Relaxed structures from a DFT study of the hcp Os(0001) / hcp Ru(0001) junction

They can include metastable forms and reference structures, such as a clean host or a free molecule. Learned potentials proposed many of the starting structures, and made any amorphous part.

The stack (Os20Ru20), relaxed in r2SCAN under constraints:
40
Lattice="5.4425 0 0 -2.7213 4.7134 0 0 0 33" pbc="T T F"
Os 0 1.571 6.5
Os 2.721 1.571 6.5
Os -1.361 3.928 6.5
Os 1.361 3.928 6.5
Os 0 0 8.665
Os 2.721 0 8.665
Os -1.361 2.357 8.665
Os 1.361 2.357 8.665
Os -0.001 1.571 10.817
Os 2.721 1.571 10.817
Os -1.361 3.927 10.817
Os 1.36 3.927 10.817
Os -1.358 2.356 13.006
Os 1.363 2.356 13.006
Os -2.719 4.713 13.006
Os 0.003 4.713 13.006
Os 0.001 1.571 15.163
Os 2.722 1.571 15.163
Os -1.36 3.928 15.163
Os 1.361 3.928 15.163
Ru -1.36 2.356 17.296
Ru 1.361 2.356 17.296
Ru -2.721 4.712 17.296
Ru 0 4.712 17.296
Ru -0.003 1.571 19.437
Ru 2.719 1.571 19.437
Ru -1.363 3.928 19.437
Ru 1.358 3.928 19.437
Ru 2.72 0 21.571
Ru 5.442 0 21.571
Ru 1.36 2.356 21.571
Ru 4.081 2.356 21.571
Ru -0.001 1.574 23.682
Ru 2.72 1.574 23.682
Ru -1.361 3.93 23.682
Ru 1.36 3.93 23.682
Ru -0.001 0.002 25.806
Ru 2.72 0.002 25.806
Ru -1.361 2.359 25.806
Ru 1.36 2.359 25.806

One of the parted halves (Os20), relaxed in r2SCAN with the first 8 atoms held:
20
Lattice="5.4425 0 0 -2.7213 4.7134 0 0 0 33" pbc="T T F"
Os 0 1.571 6.5
Os 2.721 1.571 6.5
Os -1.361 3.928 6.5
Os 1.361 3.928 6.5
Os 0 0 8.665
Os 2.721 0 8.665
Os -1.361 2.357 8.665
Os 1.361 2.357 8.665
Os 0.001 1.573 10.835
Os 2.722 1.573 10.835
Os -1.36 3.93 10.835
Os 1.361 3.93 10.835
Os 0.004 0.002 13.021
Os 2.725 0.002 13.02
Os -1.357 2.358 13.019
Os 1.365 2.358 13.02
Os 0.005 1.571 15.108
Os 2.723 1.571 15.108
Os -1.358 3.931 15.108
Os 1.365 3.929 15.107

One of the parted halves (Ru20), relaxed in r2SCAN with the first 8 atoms held:
20
Lattice="5.4425 0 0 -2.7213 4.7134 0 0 0 33" pbc="T T F"
Ru -0.001 1.574 23.682
Ru 2.72 1.574 23.682
Ru -1.361 3.93 23.682
Ru 1.36 3.93 23.682
Ru -0.001 0.002 25.806
Ru 2.72 0.002 25.806
Ru -1.361 2.359 25.806
Ru 1.36 2.359 25.806
Ru 0 0 17.375
Ru 2.722 0 17.375
Ru -1.36 2.357 17.375
Ru 1.361 2.357 17.375
Ru 0 1.573 19.416
Ru 2.721 1.573 19.416
Ru -1.361 3.93 19.416
Ru 1.361 3.93 19.416
Ru 1.36 2.353 21.558
Ru 4.082 2.353 21.558
Ru 0 4.71 21.558
Ru 2.721 4.71 21.558
